Relaxed structures: P6/mmm YCu5(10-10) on Cm B4C(010)

6 cells of YCu5(10-10) on 3 of B4C(010), with [1-210] along [102]; the film is strained by +0.7% and −4.2% in the plane and +2.1% along its normal. The learned potential PET-MAD placed the film on the substrate, for up to three pairs of terminations. DFT then relaxed up to 6 Å on each side of the interface, with the rest of the substrate held and the rest of the film rigid, and the same atoms of each slab alone.

The interface (216 B, 54 C, 90 Cu and 18 Y atoms), relaxed in r2SCAN+rVV10:
378
Lattice="5.8719 7.6664 0 -9.252 7.6664 0 0 0 43.2" pbc="T T F"
B -2.037 4.873 6.908
B 3.004 4.873 6.908
B -5.673 5.702 6.9
B -0.632 5.702 6.9
B -1.206 12.539 6.908
B -4.843 13.369 6.9
B -0.633 4.168 7.434
B -7.071 6.408 7.444
B -2.03 6.408 7.444
B 3.011 6.408 7.444
B -4.844 11.834 7.434
B 0.198 11.834 7.434
B -1.742 1.477 7.962
B -5.953 9.144 7.962
B -0.911 9.144 7.962
B -2.145 3.764 8.21
B -4.579 5.272 8.221
C -2.983 5.303 8.24
B 0.462 5.272 8.221
C 2.059 5.303 8.24
B -5.524 6.823 8.196
B -0.483 6.823 8.196
B 4.559 6.823 8.196
B -6.356 11.43 8.21
B -1.315 11.43 8.21
B -3.748 12.939 8.221
C -2.152 12.969 8.24
C -2.768 2.388 8.314
C -4.944 8.226 8.322
C 0.098 8.226 8.322
C 5.139 8.226 8.322
C -6.978 10.055 8.314
C -1.937 10.055 8.314
B -0.576 4.009 9.157
B -7.111 6.585 9.153
B -2.07 6.585 9.153
B 2.971 6.585 9.153
B -4.787 11.676 9.157
B 0.254 11.676 9.157
B 0.041 1.019 9.57
B -5.606 5.761 9.643
B -0.565 5.761 9.643
B -4.17 8.686 9.57
B 0.872 8.686 9.57
B -7.719 9.574 9.578
B -2.678 9.574 9.578
B 2.364 9.574 9.578
B -4.776 13.427 9.643
B -2.081 4.847 9.66
B 2.96 4.847 9.66
B -1.251 12.513 9.66
B 0.037 2.723 10.128
B -7.729 7.865 10.121
B -2.688 7.865 10.121
B 2.353 7.865 10.121
B -4.174 10.389 10.128
B 0.867 10.389 10.128
B -0.004 0.007 11.017
C -0.86 1.499 11.026
B -3.47 2.926 11.013
B 1.571 2.926 11.013
C -2.786 4.381 11.02
C 2.255 4.381 11.02
C -4.94 6.261 11.013
C 0.101 6.261 11.013
B -4.214 7.674 11.017
B 0.827 7.674 11.017
B -6.71 9.08 11.02
B -1.669 9.08 11.02
B 3.372 9.08 11.02
C -5.071 9.165 11.026
C -0.029 9.165 11.026
B -2.64 10.593 11.013
C -1.956 12.048 11.02
C -4.11 13.927 11.013
B -3.866 5.317 11.064
B 1.175 5.317 11.064
B -3.036 12.984 11.064
B 0.03 2.734 11.917
B -7.722 7.855 11.926
B -2.681 7.855 11.926
B 2.361 7.855 11.926
B -4.181 10.4 11.917
B 0.861 10.4 11.917
B -2.067 4.849 12.377
B 2.975 4.849 12.377
B -5.611 5.756 12.39
B -0.569 5.756 12.39
B -7.716 9.589 12.44
B -2.675 9.589 12.44
B 2.366 9.589 12.44
B -1.236 12.516 12.377
B -4.78 13.422 12.39
B 0.039 1.016 12.454
B -4.172 8.682 12.454
B 0.869 8.682 12.454
B -0.575 4.022 12.904
B -7.117 6.567 12.913
B -2.075 6.567 12.913
B 2.966 6.567 12.913
B -4.786 11.688 12.904
B 0.255 11.688 12.904
B -1.782 1.486 13.813
C -2.846 2.435 13.813
B -2.106 3.832 13.813
B 2.936 3.832 13.813
B -4.614 5.252 13.813
C -2.961 5.339 13.813
B 0.427 5.252 13.813
C 2.08 5.339 13.813
B -5.578 6.772 13.813
B -0.537 6.772 13.813
B 4.504 6.772 13.813
C -4.904 8.223 13.813
C 0.137 8.223 13.813
C 5.179 8.223 13.813
B -5.993 9.153 13.813
B -0.952 9.153 13.813
C -7.056 10.101 13.813
C -2.015 10.101 13.813
B -1.275 11.498 13.813
B -3.784 12.918 13.813
C -2.131 13.005 13.813
B -0.575 4.022 14.722
B -7.117 6.567 14.713
B -2.075 6.567 14.713
B 2.966 6.567 14.713
B -4.786 11.688 14.722
B 0.255 11.688 14.722
B 0.039 1.016 15.172
B -2.067 4.849 15.249
B 2.975 4.849 15.249
B -5.611 5.756 15.236
B -0.569 5.756 15.236
B -4.172 8.682 15.172
B 0.869 8.682 15.172
B -7.716 9.589 15.186
B -2.675 9.589 15.186
B 2.366 9.589 15.186
B -1.236 12.516 15.249
B -4.78 13.422 15.236
B 0.03 2.734 15.709
B -7.722 7.855 15.7
B -2.681 7.855 15.7
B 2.361 7.855 15.7
B -4.181 10.4 15.709
B 0.861 10.4 15.709
C -0.856 1.506 16.609
B -3.473 2.938 16.609
B 1.568 2.938 16.609
C -2.799 4.39 16.609
C 2.243 4.39 16.609
B -3.888 5.319 16.609
B 1.154 5.319 16.609
C -4.951 6.268 16.609
C 0.09 6.268 16.609
B -4.211 7.665 16.609
B 0.83 7.665 16.609
B 5.871 7.665 16.609
B -6.72 9.085 16.609
B -1.678 9.085 16.609
B 3.363 9.085 16.609
C -5.067 9.172 16.609
C -0.025 9.172 16.609
B -2.642 10.605 16.609
C -1.968 12.056 16.609
B -3.057 12.986 16.609
C -4.12 13.935 16.609
B 0.03 2.734 17.509
B -7.722 7.855 17.517
B -2.681 7.855 17.517
B 2.361 7.855 17.517
B -4.181 10.4 17.509
B 0.861 10.4 17.509
B 0.039 1.016 18.045
B -2.067 4.849 17.968
B 2.975 4.849 17.968
B -5.611 5.756 17.982
B -0.569 5.756 17.982
B -4.172 8.682 18.045
B 0.869 8.682 18.045
B -7.716 9.589 18.031
B -2.675 9.589 18.031
B 2.366 9.589 18.031
B -1.236 12.516 17.968
B -4.78 13.422 17.982
B -0.575 4.022 18.496
B -7.117 6.567 18.504
B -2.075 6.567 18.504
B 2.966 6.567 18.504
B -4.786 11.688 18.496
B 0.255 11.688 18.496
B -1.791 1.486 19.373
C -2.84 2.449 19.383
B -2.105 3.848 19.407
B 2.931 3.837 19.411
B 0.431 5.246 19.406
B -4.615 5.264 19.421
C 2.075 5.33 19.398
C -2.962 5.357 19.404
B -5.584 6.768 19.412
B -0.532 6.772 19.411
B 4.496 6.757 19.407
C -4.892 8.219 19.398
C 0.134 8.231 19.392
C 5.165 8.216 19.391
B -5.976 9.155 19.397
B -0.961 9.151 19.398
C -7.053 10.095 19.402
C -2.02 10.101 19.423
B -1.274 11.502 19.414
B -3.787 12.913 19.405
C -2.135 13.001 19.393
B -0.577 4.03 20.312
B -7.131 6.546 20.284
B 2.952 6.543 20.297
B -2.058 6.574 20.315
B -4.791 11.689 20.314
B 0.255 11.712 20.326
B 0.027 1.001 20.737
B 0.864 8.704 20.738
B 2.37 9.604 20.737
B -2.075 4.878 20.844
B -0.551 5.747 20.846
B -4.165 8.667 20.756
B -7.727 9.578 20.755
B -2.672 9.598 20.808
B -4.794 13.409 20.843
B 2.965 4.832 20.879
B -5.635 5.772 20.876
B -1.257 12.515 20.861
B -7.741 7.815 21.238
B 2.355 7.851 21.25
B 0.01 2.725 21.302
B -2.654 7.85 21.347
B -4.216 10.388 21.302
B 0.871 10.434 21.313
C -0.85 1.478 22.123
B -3.4 2.975 22.141
C -2.825 4.426 22.138
B -6.713 9.038 22.113
C -5.089 9.142 22.102
B 3.389 9.07 22.114
C -2.037 12.063 22.148
B 1.572 2.93 22.203
C 2.222 4.35 22.193
C -4.927 6.298 22.199
C 0.146 6.269 22.18
B -4.207 7.646 22.172
B 0.818 7.67 22.156
B -1.67 9.128 22.24
C -0.014 9.201 22.152
B -2.675 10.631 22.248
C -4.154 13.929 22.18
B -3.412 15.287 22.175
B 1.252 5.384 22.413
B -3.098 12.992 22.359
B -3.953 5.272 22.46
B -7.727 7.832 22.99
B 0 2.66 23.101
B 2.327 7.918 23.077
B -4.248 10.216 23.056
B 1.005 10.474 23.142
B -2.694 7.934 23.166
B 0.816 8.741 23.525
B 2.557 9.605 23.508
B -7.647 9.404 23.567
B 0.046 1.003 23.65
B -2.701 9.612 23.752
Y -1.375 5.303 23.861
Y 4.413 6.689 24.396
Y -5.13 8.255 24.423
Y -1.307 11.94 24.372
Cu -4.497 4.589 24.467
Y 1.901 3.838 24.625
Cu -1.437 2.351 24.746
Cu 1.586 6.767 24.676
B -2.607 7.48 24.802
Cu -0.96 8.718 24.752
Cu -4.473 11.246 24.795
Cu -7.685 7.176 24.888
Y 1.554 9.665 25.639
Cu -3.542 6.135 26.042
Cu -2.77 9.942 25.979
Cu 0.217 1.107 26.074
Cu -2.564 3.939 26.281
Cu -5.942 6.19 26.315
Cu 0.025 7.321 26.362
Cu 3.408 5.021 26.502
Cu -2.178 7.816 26.944
Cu -3.568 12.223 26.854
Cu -0.392 3.351 26.976
Cu 1.034 5.296 26.996
Cu -6.761 8.49 27.007
Cu -5.089 10.34 26.987
Cu 2.379 7.239 27.095
Cu 3.924 9.198 27.141
Cu -2.288 14.225 27.109
Cu -4.83 4.244 27.166
Cu -0.667 9.686 27.235
Cu -4.456 8.058 27.525
Cu 1.888 3.092 27.637
Cu -1.343 5.597 27.571
Cu 4.696 6.857 27.593
Cu -1.344 11.981 27.585
Cu 1.647 9.414 28.191
Y 0.328 1.143 29.104
Cu -2.885 6.87 29.133
Y -2.962 10.079 29.098
Y -2.7 3.742 29.224
Cu 0.266 4.337 29.17
Y 3.273 4.95 29.246
Y -5.91 6.292 29.199
Y 0.1 7.449 29.232
Cu 3.258 8.078 29.247
Cu -5.908 9.419 29.18
Cu -3.006 13.205 29.182
Cu 0.099 10.837 29.252
Cu 1.795 3.039 30.693
Cu -1.289 5.595 30.693
Cu 4.731 6.872 30.693
Cu -4.373 8.15 30.693
Cu 1.647 9.428 30.693
Cu -1.437 11.983 30.693
Cu -0.482 3.358 31.41
Cu 0.986 5.275 31.411
Cu -3.566 5.914 31.41
Cu 2.454 7.192 31.41
Cu -2.098 7.831 31.411
Cu -6.65 8.469 31.41
Cu 3.922 9.108 31.411
Cu -0.63 9.747 31.41
Cu -5.182 10.386 31.411
Cu 0.838 11.664 31.411
Cu -3.714 12.303 31.41
Cu -2.246 14.219 31.411
Cu 0.327 1.122 32.094
Cu -2.757 3.678 32.094
Cu 3.263 4.955 32.094
Cu -5.841 6.233 32.094
Cu 0.179 7.511 32.094
Cu -2.905 10.066 32.094
Cu -1.216 2.401 33.57
Y 1.792 3.043 33.624
Cu -4.3 4.956 33.57
Y -1.292 5.599 33.624
Cu 1.72 6.234 33.57
Y 4.728 6.877 33.624
Cu -7.384 7.512 33.57
Y -4.376 8.154 33.624
Cu -1.364 8.79 33.57
Y 1.644 9.432 33.624
Cu -4.448 11.345 33.57
Y -1.44 11.987 33.624
Cu 0.325 1.123 35.187
Cu -2.759 3.679 35.187
Cu 3.261 4.957 35.187
Cu -5.843 6.234 35.187
Cu 0.177 7.512 35.187
Cu -2.907 10.068 35.187
Cu -0.465 3.381 35.681
Cu 0.964 5.249 35.676
Cu -3.549 5.937 35.681
Cu 2.471 7.215 35.681
Cu -2.119 7.804 35.676
Cu -6.633 8.492 35.681
Cu 3.901 9.082 35.676
Cu -0.613 9.77 35.681
Cu -5.204 10.36 35.676
Cu 0.816 11.637 35.676
Cu -3.697 12.326 35.681
Cu -2.267 14.193 35.676
Cu 1.791 3.038 36.377
Cu -1.293 5.594 36.377
Cu 4.727 6.872 36.377
Cu -4.377 8.149 36.377
Cu 1.643 9.427 36.377
Cu -1.441 11.982 36.377

The strained slab of P6/mmm YCu5(10-10) alone (90 Cu and 18 Y atoms), relaxed in r2SCAN+rVV10:
108
Lattice="5.8719 7.6664 0 -9.252 7.6664 0 0 0 25.6" pbc="T T F"
Y 1.76 3.087 7.026
Y -1.324 5.642 7.028
Y 4.695 6.919 7.029
Y -4.409 8.2 7.028
Y 1.612 9.474 7.028
Y -1.472 12.029 7.028
Cu -1.252 2.451 7.077
Cu -4.336 5.007 7.077
Cu 1.683 6.284 7.077
Cu -7.42 7.563 7.077
Cu -1.4 8.84 7.078
Cu -4.485 11.392 7.077
Cu 0.289 1.174 8.493
Cu -2.796 3.728 8.493
Cu 3.224 5.005 8.493
Cu -5.879 6.284 8.492
Cu 0.141 7.562 8.494
Cu -2.943 10.117 8.495
Cu -0.513 3.42 9.2
Cu 0.942 5.317 9.201
Cu -3.597 5.974 9.2
Cu 2.425 7.252 9.199
Cu -2.141 7.872 9.2
Cu -6.68 8.53 9.2
Cu 3.879 9.15 9.2
Cu -0.66 9.808 9.2
Cu -5.225 10.428 9.202
Cu 0.794 11.706 9.2
Cu -3.744 12.364 9.198
Cu -2.289 14.261 9.199
Cu 1.757 3.091 9.898
Cu -1.327 5.646 9.9
Cu 4.694 6.924 9.9
Cu -4.41 8.201 9.9
Cu 1.61 9.479 9.899
Cu -1.475 12.035 9.9
Y 0.288 1.176 11.383
Y -2.797 3.732 11.382
Cu 0.215 4.367 11.399
Y 3.225 5.008 11.383
Y -5.881 6.287 11.382
Cu -2.869 6.923 11.399
Y 0.142 7.562 11.383
Cu 3.151 8.201 11.398
Cu -5.953 9.479 11.399
Y -2.943 10.119 11.383
Cu 0.067 10.756 11.399
Cu -3.017 13.312 11.398
Cu 1.758 3.09 12.864
Cu -1.326 5.646 12.864
Cu 4.694 6.923 12.864
Cu -4.41 8.201 12.864
Cu 1.61 9.479 12.864
Cu -1.474 12.034 12.864
Cu -0.519 3.409 13.581
Cu 0.949 5.326 13.582
Cu -3.603 5.965 13.581
Cu 2.416 7.243 13.581
Cu -2.135 7.882 13.582
Cu -6.687 8.521 13.581
Cu 3.884 9.159 13.582
Cu -0.668 9.798 13.581
Cu -5.219 10.437 13.582
Cu 0.8 11.715 13.582
Cu -3.752 12.354 13.581
Cu -2.284 14.271 13.582
Cu 0.289 1.173 14.265
Cu -2.795 3.729 14.265
Cu 3.225 5.006 14.265
Cu -5.878 6.284 14.265
Cu 0.141 7.562 14.265
Cu -2.943 10.117 14.265
Cu -1.253 2.452 15.741
Cu -4.337 5.008 15.741
Cu 1.683 6.285 15.741
Cu -7.421 7.563 15.741
Cu -1.401 8.841 15.741
Cu -4.485 11.396 15.741
Y 1.754 3.094 15.795
Y -1.33 5.65 15.795
Y 4.69 6.928 15.795
Y -4.414 8.205 15.795
Y 1.606 9.483 15.795
Y -1.478 12.039 15.795
Cu 0.287 1.175 17.358
Cu -2.797 3.73 17.358
Cu 3.223 5.008 17.358
Cu -5.881 6.286 17.358
Cu 0.139 7.563 17.358
Cu -2.945 10.119 17.358
Cu 0.927 5.3 17.847
Cu -2.157 7.855 17.847
Cu 3.863 9.133 17.847
Cu -5.241 10.411 17.847
Cu 0.779 11.688 17.847
Cu -2.305 14.244 17.847
Cu -0.502 3.433 17.852
Cu -3.586 5.988 17.852
Cu 2.433 7.266 17.852
Cu -6.67 8.543 17.852
Cu -0.651 9.821 17.852
Cu -3.735 12.377 17.852
Cu 1.754 3.09 18.548
Cu -1.33 5.645 18.548
Cu 4.69 6.923 18.548
Cu -4.414 8.2 18.548
Cu 1.606 9.478 18.548
Cu -1.478 12.034 18.548

The interface (216 B, 54 C, 90 Cu and 18 Y atoms), relaxed in r2SCAN+rVV10:
378
Lattice="5.8719 7.6664 0 -9.252 7.6664 0 0 0 43.2" pbc="T T F"
B -2.037 4.873 7.195
B 3.004 4.873 7.195
B -5.673 5.702 7.188
B -0.632 5.702 7.188
B -1.206 12.539 7.195
B -4.843 13.369 7.188
B -0.633 4.168 7.722
B -7.071 6.408 7.732
B -2.03 6.408 7.732
B 3.011 6.408 7.732
B -4.844 11.834 7.722
B 0.198 11.834 7.722
B -1.742 1.477 8.249
B -5.953 9.144 8.249
B -0.911 9.144 8.249
B -2.145 3.764 8.498
B -4.579 5.272 8.508
C -2.983 5.303 8.528
B 0.462 5.272 8.508
C 2.059 5.303 8.528
B -5.524 6.823 8.483
B -0.483 6.823 8.483
B 4.559 6.823 8.483
B -6.356 11.43 8.498
B -1.315 11.43 8.498
B -3.748 12.939 8.508
C -2.152 12.969 8.528
C -2.768 2.388 8.602
C -4.944 8.226 8.61
C 0.098 8.226 8.61
C 5.139 8.226 8.61
C -6.978 10.055 8.602
C -1.937 10.055 8.602
B -0.576 4.009 9.444
B -7.111 6.585 9.441
B -2.07 6.585 9.441
B 2.971 6.585 9.441
B -4.787 11.676 9.444
B 0.254 11.676 9.444
B 0.041 1.019 9.858
B -2.081 4.847 9.947
B 2.96 4.847 9.947
B -5.606 5.761 9.931
B -0.565 5.761 9.931
B -4.17 8.686 9.858
B 0.872 8.686 9.858
B -7.719 9.574 9.866
B -2.678 9.574 9.866
B 2.364 9.574 9.866
B -1.251 12.513 9.947
B -4.776 13.427 9.931
B 0.037 2.723 10.416
B -7.729 7.865 10.409
B -2.688 7.865 10.409
B 2.353 7.865 10.409
B -4.174 10.389 10.416
B 0.867 10.389 10.416
B -0.004 0.007 11.305
C -0.86 1.499 11.313
B -3.47 2.926 11.301
B 1.571 2.926 11.301
C -2.786 4.381 11.308
C 2.255 4.381 11.308
C -4.94 6.261 11.301
C 0.101 6.261 11.301
B -4.214 7.674 11.305
B 0.827 7.674 11.305
B -6.71 9.08 11.307
B -1.669 9.08 11.307
B 3.372 9.08 11.307
C -5.071 9.165 11.313
C -0.029 9.165 11.313
B -2.64 10.593 11.301
C -1.956 12.048 11.308
C -4.11 13.927 11.301
B -3.866 5.317 11.352
B 1.175 5.317 11.352
B -3.036 12.984 11.352
B 0.03 2.734 12.205
B -7.722 7.855 12.214
B -2.681 7.855 12.214
B 2.361 7.855 12.214
B -4.181 10.4 12.205
B 0.861 10.4 12.205
B 0.039 1.016 12.741
B -2.067 4.849 12.664
B 2.975 4.849 12.664
B -5.611 5.756 12.678
B -0.569 5.756 12.678
B -4.172 8.682 12.741
B 0.869 8.682 12.741
B -7.716 9.589 12.727
B -2.675 9.589 12.727
B 2.366 9.589 12.727
B -1.236 12.516 12.664
B -4.78 13.422 12.678
B -0.575 4.022 13.192
B -7.117 6.567 13.2
B -2.075 6.567 13.2
B 2.966 6.567 13.2
B -4.786 11.688 13.192
B 0.255 11.688 13.192
B -1.782 1.486 14.101
C -2.846 2.435 14.101
B -2.106 3.832 14.101
B 2.936 3.832 14.101
B -4.614 5.252 14.101
C -2.961 5.339 14.101
B 0.427 5.252 14.101
C 2.08 5.339 14.101
B -5.578 6.772 14.101
B -0.537 6.772 14.101
B 4.504 6.772 14.101
C -4.904 8.223 14.101
C 0.137 8.223 14.101
C 5.179 8.223 14.101
B -5.993 9.153 14.101
B -0.952 9.153 14.101
C -7.056 10.101 14.101
C -2.015 10.101 14.101
B -1.275 11.498 14.101
B -3.784 12.918 14.101
C -2.131 13.005 14.101
B -0.575 4.022 15.009
B -7.117 6.567 15.001
B -2.075 6.567 15.001
B 2.966 6.567 15.001
B -4.786 11.688 15.009
B 0.255 11.688 15.009
B 0.039 1.016 15.46
B -2.067 4.849 15.537
B 2.975 4.849 15.537
B -5.611 5.756 15.523
B -0.569 5.756 15.523
B -4.172 8.682 15.46
B 0.869 8.682 15.46
B -7.716 9.589 15.474
B -2.675 9.589 15.474
B 2.366 9.589 15.474
B -1.236 12.516 15.537
B -4.78 13.422 15.523
B 0.03 2.734 15.996
B -7.722 7.855 15.988
B -2.681 7.855 15.988
B 2.361 7.855 15.988
B -4.181 10.4 15.996
B 0.861 10.4 15.996
C -0.856 1.506 16.896
B -3.473 2.938 16.896
B 1.568 2.938 16.896
C -2.799 4.39 16.896
C 2.243 4.39 16.896
B -3.888 5.319 16.896
B 1.154 5.319 16.896
C -4.951 6.268 16.896
C 0.09 6.268 16.896
B -4.211 7.665 16.896
B 0.83 7.665 16.896
B 5.871 7.665 16.896
B -6.72 9.085 16.896
B -1.678 9.085 16.896
B 3.363 9.085 16.896
C -5.067 9.172 16.896
C -0.025 9.172 16.896
B -2.642 10.605 16.896
C -1.968 12.056 16.896
B -3.057 12.986 16.896
C -4.12 13.935 16.896
B 0.03 2.734 17.797
B -7.722 7.855 17.805
B -2.681 7.855 17.805
B 2.361 7.855 17.805
B -4.181 10.4 17.797
B 0.861 10.4 17.797
B 0.039 1.016 18.333
B -2.067 4.849 18.256
B 2.975 4.849 18.256
B -5.611 5.756 18.27
B -0.569 5.756 18.27
B -4.172 8.682 18.333
B 0.869 8.682 18.333
B -7.716 9.589 18.319
B -2.675 9.589 18.319
B 2.366 9.589 18.319
B -1.236 12.516 18.256
B -4.78 13.422 18.27
B -0.575 4.022 18.784
B -7.117 6.567 18.792
B -2.075 6.567 18.792
B 2.966 6.567 18.792
B -4.786 11.688 18.784
B 0.255 11.688 18.784
B -1.769 1.481 19.676
C -2.834 2.433 19.678
B -2.103 3.834 19.678
B -4.613 5.254 19.69
C -2.967 5.341 19.68
B 0.432 5.254 19.698
C 2.082 5.339 19.694
B -5.583 6.776 19.698
B -0.541 6.769 19.693
B 4.507 6.762 19.696
C -4.901 8.233 19.702
C 0.127 8.226 19.679
C 5.19 8.213 19.693
B -5.994 9.155 19.694
B -0.97 9.156 19.685
C -7.063 10.098 19.708
C -2.031 10.109 19.709
B -6.312 11.496 19.7
B -1.282 11.508 19.699
B -3.779 12.907 19.694
C -2.135 13.011 19.696
B -0.582 4.033 20.586
B -7.113 6.564 20.608
B -2.082 6.567 20.572
B 2.975 6.553 20.585
B -4.786 11.687 20.62
B 0.25 11.699 20.576
B 0.865 8.677 21.022
B 2.368 9.595 21.037
B 0.04 0.998 21.055
B 2.962 4.847 21.137
B -2.09 4.853 21.105
B -5.6 5.75 21.121
B -0.571 5.751 21.129
B -4.196 8.686 21.084
B -7.718 9.597 21.094
B -2.688 9.606 21.092
B -1.239 12.522 21.149
B -4.757 13.395 21.118
B 0.845 10.413 21.543
B 0.007 2.745 21.567
B -7.719 7.849 21.627
B -2.705 7.846 21.561
B 2.359 7.844 21.552
B -4.186 10.415 21.659
C -0.881 1.476 22.415
C -2.849 4.399 22.399
C 2.206 4.406 22.447
B 3.358 9.088 22.42
C -0.029 9.159 22.41
C -4.034 13.88 22.428
B -3.473 2.961 22.45
B 1.538 2.974 22.52
C -4.932 6.234 22.453
C 0.081 6.252 22.499
B -4.266 7.627 22.526
B 0.821 7.629 22.462
B -6.737 9.092 22.538
B -1.662 9.08 22.452
C -5.072 9.156 22.519
C -1.898 12.053 22.515
B -3.401 15.287 22.513
B -2.582 10.625 22.577
B 1.156 5.327 22.821
B -3.895 5.32 22.892
B -2.974 12.977 22.852
B -0.085 2.696 23.315
B -2.654 7.845 23.324
B 0.822 10.38 23.298
B 2.391 7.91 23.371
Cu -1.8 5.876 23.48
B -7.818 7.908 23.468
B -4.126 10.298 23.487
Cu 3.666 6.212 23.603
Cu -0.136 12.517 23.673
B 0.838 8.721 23.847
B -0.12 1.046 23.913
B 2.355 9.593 23.894
B 1.449 1.939 23.978
B -4.109 8.608 23.975
B -2.531 9.485 23.965
Cu -2.095 3.539 24.14
Cu 3.028 3.961 24.232
Cu 0.075 6.884 24.616
Cu -2.127 13.695 24.835
Cu -3.937 11.979 24.868
Cu -3.701 5.361 25.135
Cu 3.905 8.488 25.091
Cu -6.681 7.949 25.195
Cu -0.762 9.2 25.247
Cu 0.925 4.678 25.282
Cu -2.197 7.342 25.331
Cu 0.885 11.037 25.275
Cu -0.396 2.616 25.386
Cu 2.341 6.534 25.438
Cu -5.069 9.886 25.374
Cu -1.592 11.376 25.529
Cu -1.331 5.062 25.924
Cu 4.756 6.388 25.859
Cu -4.468 7.602 25.901
Cu 1.552 8.77 25.939
Cu 1.892 2.522 25.99
Y -5.894 5.562 27.238
Cu -2.959 12.672 27.165
Y 0.38 0.517 27.285
Y -2.76 3.067 27.253
Y -2.912 9.532 27.302
Cu 0.222 3.737 27.42
Y 3.275 4.462 27.365
Cu -2.923 6.28 27.355
Cu 3.203 7.613 27.405
Cu -5.928 8.84 27.419
Cu 0.052 10.181 27.399
Y 0.117 6.935 27.454
Cu 1.779 2.484 28.823
Cu -1.349 5.001 28.83
Cu 4.755 6.316 28.812
Cu -4.404 7.552 28.813
Cu 1.632 8.88 28.829
Cu -1.486 11.436 28.844
Cu -0.504 2.792 29.543
Cu 0.964 4.709 29.544
Cu -3.588 5.347 29.543
Cu 2.432 6.625 29.543
Cu -2.12 7.264 29.544
Cu -6.672 7.903 29.543
Cu 3.9 8.542 29.544
Cu -0.652 9.181 29.543
Cu -5.204 9.82 29.544
Cu 0.816 11.097 29.544
Cu -3.736 11.736 29.543
Cu -2.268 13.653 29.544
Cu 0.305 0.555 30.262
Cu -2.779 3.111 30.262
Cu 3.241 4.389 30.262
Cu -5.862 5.666 30.262
Cu 0.157 6.944 30.262
Cu -2.926 9.5 30.262
Cu -1.237 1.833 31.717
Y 1.772 2.476 31.723
Cu -4.321 4.388 31.717
Y -1.312 5.032 31.723
Cu 1.699 5.666 31.717
Y 4.708 6.31 31.723
Cu -7.405 6.944 31.717
Y -4.396 7.587 31.723
Cu -1.385 8.222 31.717
Y 1.624 8.865 31.723
Cu -4.469 10.777 31.717
Y -1.46 11.421 31.723
Cu 0.304 0.555 33.201
Cu -2.78 3.111 33.201
Cu 3.24 4.389 33.201
Cu -5.864 5.666 33.201
Cu 0.156 6.944 33.201
Cu -2.928 9.5 33.201
Cu -0.51 2.784 33.91
Cu 0.964 4.711 33.901
Cu -3.594 5.34 33.91
Cu 2.426 6.617 33.91
Cu -2.12 7.267 33.901
Cu -6.678 7.895 33.91
Cu 3.9 8.544 33.901
Cu -0.658 9.173 33.91
Cu -5.204 9.822 33.901
Cu 0.816 11.1 33.901
Cu -3.742 11.728 33.91
Cu -2.268 13.655 33.901
Cu 1.773 2.476 34.608
Cu -1.311 5.031 34.608
Cu 4.709 6.309 34.608
Cu -4.395 7.587 34.608
Cu 1.625 8.864 34.608
Cu -1.459 11.42 34.608
Cu 0.23 3.752 36.026
Cu -2.854 6.307 36.026
Cu 3.166 7.585 36.026
Cu -5.938 8.863 36.026
Cu 0.082 10.141 36.026
Cu -3.002 12.696 36.026
Y 0.307 0.556 36.069
Y -2.777 3.111 36.069
Y 3.243 4.389 36.069
Y -5.861 5.667 36.069
Y 0.159 6.944 36.069
Y -2.925 9.5 36.069
